Relaxed crystal structures

Rb2AgScF6 (Fm-3m), relaxed in r2SCAN:
{"group": "Fm-3m", "cell": {"a": 8.818}, "sites": [["Rb", "8c", 0.25, 0.25, 0.25], ["Ag", "4a", 0, 0, 0], ["Sc", "4b", 0.5, 0.5, 0.5], ["F", "24e", 0.2721, 0, 0]]}

Rb2NaScF6 (Fm-3m), relaxed in r2SCAN:
{"group": "Fm-3m", "cell": {"a": 8.571}, "sites": [["Rb", "8c", 0.25, 0.25, 0.25], ["Na", "4a", 0, 0, 0], ["Sc", "4b", 0.5, 0.5, 0.5], ["F", "24e", 0.2647, 0, 0]]}

Rb2LiScF6 (P63mc), relaxed in r2SCAN:
{"group": "P6_3mc", "cell": {"a": 5.932, "c": 9.803}, "sites": [["Rb", "2a", 0, 0, 0], ["Rb", "2b", "1/3", "2/3", 0.2802], ["Sc", "2b", "1/3", "2/3", 0.6489], ["Li", "2b", "1/3", "2/3", 0.9368], ["F", "6c", 0.1823, 0.8177, 0.7773], ["F", "6c", 0.4976, 0.5024, 0.5329]]}

RbNa2ScF6 (P21), relaxed in r2SCAN:
{"group": "P2_1", "cell": {"a": 5.835, "b": 5.921, "c": 8.449, "beta": 89.79}, "sites": [["Sc", "2a", 0.7538, 0, 0.7696], ["Na", "2a", 0.742, -0.0017, 0.2435], ["Na", "2a", 0.2319, 0.9567, 0.999], ["Rb", "2a", 0.238, 0.0316, 0.4992], ["F", "2a", 0.8421, 0.0457, 0.9946], ["F", "2a", 0.71, 1.0009, 0.5283], ["F", "2a", 0.4602, 0.1735, 0.8057], ["F", "2a", 0.0375, 0.8119, 0.7411], ["F", "2a", 0.9375, 0.2851, 0.7375], ["F", "2a", 0.5793, 0.7092, 0.8074]]}

RbNa2ScF6 (R3), relaxed in r2SCAN:
{"group": "R3", "cell": {"a": 5.825, "c": 15.238}, "sites": [["Sc", "3a", 0, 0, 0], ["Na", "3a", 0, 0, 0.4913], ["Na", "3a", 0, 0, 0.7019], ["Rb", "3a", 0, 0, 0.2371], ["F", "9b", 0.2547, 0.3077, 0.0768], ["F", "9b", 0.7996, 0.6707, 0.9267]]}

RbLi2ScF6 (R3m), relaxed in r2SCAN:
{"group": "R3m", "cell": {"a": 5.787, "c": 15.083}, "sites": [["Rb", "3a", 0, 0, 0], ["Li", "3a", 0, 0, 0.2268], ["Li", "3a", 0, 0, 0.4117], ["Sc", "3a", 0, 0, 0.7664], ["F", "9b", 0.1638, 0.8362, 0.3589], ["F", "9b", 0.1648, 0.8352, 0.8416]]}

RbNa2ScF6 (R3), relaxed in r2SCAN:
{"group": "R3", "cell": {"a": 5.91, "c": 14.645}, "sites": [["Sc", "3a", 0, 0, 0], ["Na", "3a", 0, 0, 0.4964], ["Na", "3a", 0, 0, 0.7833], ["Rb", "3a", 0, 0, 0.2497], ["F", "9b", 0.2562, 0.305, 0.0773], ["F", "9b", 0.8094, 0.6988, 0.9125]]}

RbNa2ScF6 (P63), relaxed in r2SCAN:
{"group": "P6_3", "cell": {"a": 5.829, "c": 10.774}, "sites": [["Na", "2a", 0, 0, 0.618], ["Rb", "2b", "1/3", "2/3", 0.2944], ["Sc", "2b", "1/3", "2/3", 0.6286], ["Na", "2b", "1/3", "2/3", 0.9183], ["F", "6c", 0.1426, 0.7832, 0.7459], ["F", "6c", 0.601, 0.6271, 0.5258]]}

RbNa2ScF6 (R3c), relaxed in r2SCAN:
{"group": "R3c", "cell": {"a": 5.851, "c": 29.933}, "sites": [["Sc", "6a", 0, 0, 0], ["Na", "6a", 0, 0, 0.2478], ["Na", "6a", 0, 0, 0.3929], ["Rb", "6a", 0, 0, 0.1242], ["F", "18b", 0.7479, 0.6923, 0.0384], ["F", "18b", 0.1632, 0.305, 0.9568]]}

RbNa2ScF6 (P31c), relaxed in r2SCAN:
{"group": "P31c", "cell": {"a": 5.872, "c": 10.103}, "sites": [["Na", "2a", 0, 0, 0.425], ["Rb", "2b", "1/3", "2/3", 0.2934], ["Sc", "2b", "1/3", "2/3", 0.6572], ["Na", "2b", "1/3", "2/3", 0.9542], ["F", "6c", 0.1455, 0.7826, 0.787], ["F", "6c", 0.599, 0.639, 0.542]]}

Rb3ScF6 (R-3), relaxed in r2SCAN:
{"group": "R-3", "cell": {"a": 6.624, "c": 15.319}, "sites": [["Rb", "3a", 0, 0, 0], ["Rb", "6c", 0, 0, 0.2589], ["Sc", "3b", 0, 0, 0.5], ["F", "18f", 0.0529, 0.271, 0.5765]]}

Na3ScF6 (R3), relaxed in r2SCAN:
{"group": "R3", "cell": {"a": 5.618, "c": 14.704}, "sites": [["Sc", "3a", 0, 0, 0], ["Na", "3a", 0, 0, 0.5064], ["Na", "3a", 0, 0, 0.7895], ["Na", "3a", 0, 0, 0.2951], ["F", "9b", 0.2843, 0.3286, 0.0694], ["F", "9b", 0.7299, 0.711, 0.9125]]}

RbNa2ScF6 (R3c), relaxed in LDA:
{"group": "R3c", "cell": {"a": 5.708, "c": 29.37}, "sites": [["Sc", "6a", 0, 0, 0], ["Na", "6a", 0, 0, 0.2471], ["Na", "6a", 0, 0, 0.3928], ["Rb", "6a", 0, 0, 0.1237], ["F", "18b", 0.7416, 0.6909, 0.0386], ["F", "18b", 0.1631, 0.3074, 0.9564]]}

RbNa2ScF6 (Pc), relaxed in r2SCAN:
{"group": "Pn", "cell": {"a": 5.825, "b": 6.006, "c": 8.368, "beta": 90.27}, "sites": [["Sc", "2a", 0, 0.2582, 0], ["Na", "2a", -0.0012, 0.2559, 0.4942], ["Na", "2a", 0.5026, 0.1893, 0.2183], ["Rb", "2a", 0.4964, 0.2625, 0.7455], ["F", "2a", 0.104, 0.2776, 0.232], ["F", "2a", 0.9639, 0.1992, 0.7648], ["F", "2a", 0.7145, 0.4401, 0.0472], ["F", "2a", 0.2702, 0.0486, 0.9895], ["F", "2a", 0.1689, 0.5411, 0.9427], ["F", "2a", 0.7772, 1.0069, 0.0366]]}

RbNa2ScF6 (R3c), relaxed in r2SCAN:
{"group": "R3c", "cell": {"a": 5.798, "c": 30.906}, "sites": [["Sc", "6a", 0, 0, 0], ["Na", "6a", 0, 0, 0.2455], ["Na", "6a", 0, 0, 0.3502], ["Rb", "6a", 0, 0, 0.1176], ["F", "18b", 0.7464, 0.6911, 0.038], ["F", "18b", 0.1931, 0.3302, 0.9635]]}
